Relaxed point defects in Ba2SiSe4 (P21/m)

Each is one defect in a periodic cell, named by the atoms that it adds and removes. Nearby atoms may have rearranged, and its site needn't be the most stable one. Unless it was free, the lattice is the bulk crystal's, which may come from another functional.

As in place of one Se atom (AsBa16Se31Si8, charge +1), loosely relaxed in r2SCAN:
56
Lattice="-3.961 7.0875 -8.756 -3.961 -7.0875 -8.756 -13.9426 0 -0.046" pbc="T T T"
Se -15.564 -0.069 -15.343
Se -8.556 0.033 -15.036
Se -11.844 1.71 -14.375
As -18.609 2.004 -14.39
Ba -18.122 -1.781 -13.878
Ba -11.17 -1.732 -13.815
Ba -14.667 1.732 -12.454
Ba -7.601 1.812 -12.363
Se -13.976 -1.697 -11.953
Se -7 -1.837 -11.866
Se -17.112 -3.538 -11.251
Se -10.207 -3.579 -11.159
Se -17.172 0.032 -11.215
Se -17.218 3.595 -11.166
Se -10.125 -0.011 -11.123
Se -10.133 3.489 -11.141
Si -15.873 -1.737 -10.691
Si -15.863 5.327 -10.682
Si -8.893 -1.826 -10.6
Si -8.881 5.291 -10.588
Se -13.207 -5.306 -9.417
Ba -12.3 5.176 -9.258
Se -13.304 1.708 -9.216
Se -6.205 -5.34 -9.119
Ba -12.337 -1.813 -9.149
Ba -5.327 -1.775 -9.107
Se -6.31 1.672 -9.145
Ba -5.279 5.41 -9.085
Ba -9.46 -5.398 -8.46
Ba -16.537 -5.174 -8.456
Ba -16.605 1.821 -8.461
Se -15.599 -1.774 -8.427
Ba -9.56 1.707 -8.369
Se -15.517 5.352 -8.415
Se -8.657 -1.902 -8.319
Se -8.557 5.298 -8.34
Si -13.097 -5.633 -7.229
Si -12.999 1.748 -6.963
Si -6.01 1.741 -6.887
Si -5.951 -5.322 -6.841
Se -11.774 -0.081 -6.388
Se -11.691 3.514 -6.438
Se -4.783 3.571 -6.385
Se -4.74 -3.5 -6.307
Se -4.687 -0.01 -6.336
Se -12.552 -3.728 -5.996
Se -14.897 1.903 -5.696
Se -7.882 1.699 -5.6
Ba -7.231 -1.769 -5.064
Ba -14.509 -1.37 -5.081
Ba -10.658 1.754 -3.79
Ba -3.733 1.843 -3.712
Se -10.056 -1.857 -3.263
Se -3.036 -1.789 -3.085
Se -6.188 -0.02 -2.402
Se -13.12 0.08 -2.414

As in place of one Se atom (AsBa16Se31Si8, charge +3), relaxed in r2SCAN:
56
Lattice="-3.961 7.0875 -8.756 -3.961 -7.0875 -8.756 -13.9426 0 -0.046" pbc="T T T"
Se -15.604 -0.054 -15.302
Se -8.524 0.041 -15.017
Se -11.789 1.781 -14.338
As -18.454 2.223 -14.346
Ba -18.232 -1.941 -13.93
Ba -11.152 -1.774 -13.798
Ba -14.588 1.703 -12.396
Ba -7.641 1.762 -12.271
Se -14.006 -1.729 -12.017
Se -7.02 -1.812 -11.865
Se -17.151 -3.58 -11.282
Se -17.252 0.003 -11.336
Se -17.225 3.585 -11.184
Se -10.204 -3.583 -11.115
Se -10.172 -0.025 -11.103
Se -10.133 3.494 -11.075
Si -15.904 -1.762 -10.782
Si -15.868 5.328 -10.716
Si -8.885 -1.821 -10.566
Si -8.877 5.303 -10.513
Se -13.231 -5.249 -9.413
Ba -12.328 5.18 -9.252
Ba -12.372 -1.762 -9.202
Se -13.34 1.717 -9.246
Se -6.164 -5.306 -9.097
Ba -5.321 -1.8 -9.121
Se -6.304 1.684 -9.134
Ba -5.268 5.389 -9.078
Ba -16.55 -5.254 -8.517
Se -15.659 -1.742 -8.508
Ba -16.639 1.763 -8.518
Ba -9.418 -5.385 -8.419
Se -15.554 5.406 -8.446
Se -8.624 -1.883 -8.295
Ba -9.563 1.683 -8.334
Se -8.531 5.341 -8.275
Si -13.02 -5.569 -7.254
Si -13.03 1.734 -6.996
Si -6.018 1.731 -6.883
Si -5.928 -5.3 -6.828
Se -11.714 3.493 -6.457
Se -11.806 -0.094 -6.416
Se -4.719 3.532 -6.365
Se -4.575 -3.544 -6.272
Se -4.668 -0.027 -6.327
Se -12.444 -3.645 -6.003
Se -14.944 1.879 -5.751
Se -7.854 1.707 -5.568
Ba -14.58 -1.315 -5.093
Ba -7.19 -1.797 -5.023
Ba -10.657 1.727 -3.833
Ba -3.748 1.813 -3.666
Se -10.061 -1.864 -3.282
Se -3.06 -1.769 -3.05
Se -13.155 0.067 -2.472
Se -6.22 -0.025 -2.356

As in place of one Se atom (AsBa16Se31Si8, charge +2, atomic moments summing to 0.5 μB), relaxed in r2SCAN:
56
Lattice="-3.961 7.0875 -8.756 -3.961 -7.0875 -8.756 -13.9426 0 -0.046" pbc="T T T"
Se -15.578 -0.059 -15.28
Se -8.549 0.005 -15.028
Se -11.805 1.749 -14.371
As -18.466 2.158 -14.323
Ba -18.193 -1.949 -13.891
Ba -11.157 -1.756 -13.826
Ba -14.564 1.717 -12.367
Ba -7.684 1.775 -12.313
Se -13.993 -1.704 -11.995
Se -7.022 -1.826 -11.865
Se -17.108 -3.574 -11.265
Se -17.209 0.025 -11.299
Se -17.199 3.589 -11.168
Se -10.22 -3.587 -11.148
Se -10.162 -0.018 -11.117
Se -10.155 3.488 -11.109
Si -15.895 -1.747 -10.748
Si -15.864 5.338 -10.695
Si -8.912 -1.829 -10.593
Si -8.908 5.296 -10.565
Se -13.22 -5.236 -9.383
Ba -12.349 -1.758 -9.204
Se -13.327 1.727 -9.216
Ba -12.298 5.18 -9.243
Se -6.167 -5.33 -9.107
Ba -5.325 -1.806 -9.107
Se -6.314 1.686 -9.149
Ba -5.294 5.393 -9.083
Ba -9.398 -5.397 -8.463
Ba -16.588 -5.255 -8.498
Se -15.628 -1.752 -8.475
Ba -16.644 1.781 -8.482
Ba -9.556 1.692 -8.359
Se -15.52 5.411 -8.425
Se -8.657 -1.896 -8.316
Se -8.572 5.318 -8.317
Si -12.99 -5.575 -7.233
Si -13.011 1.742 -6.968
Si -6.005 1.731 -6.891
Si -5.906 -5.322 -6.828
Se -11.8 -0.098 -6.406
Se -11.691 3.499 -6.442
Se -4.768 3.558 -6.394
Se -4.638 -3.528 -6.291
Se -4.689 -0.03 -6.35
Se -12.492 -3.656 -5.952
Se -14.929 1.894 -5.724
Se -7.871 1.696 -5.597
Ba -7.184 -1.791 -5.06
Ba -14.569 -1.287 -5.065
Ba -10.647 1.727 -3.827
Ba -3.783 1.83 -3.72
Se -10.049 -1.852 -3.262
Se -3.068 -1.793 -3.071
Se -13.134 0.077 -2.45
Se -6.217 -0.018 -2.384
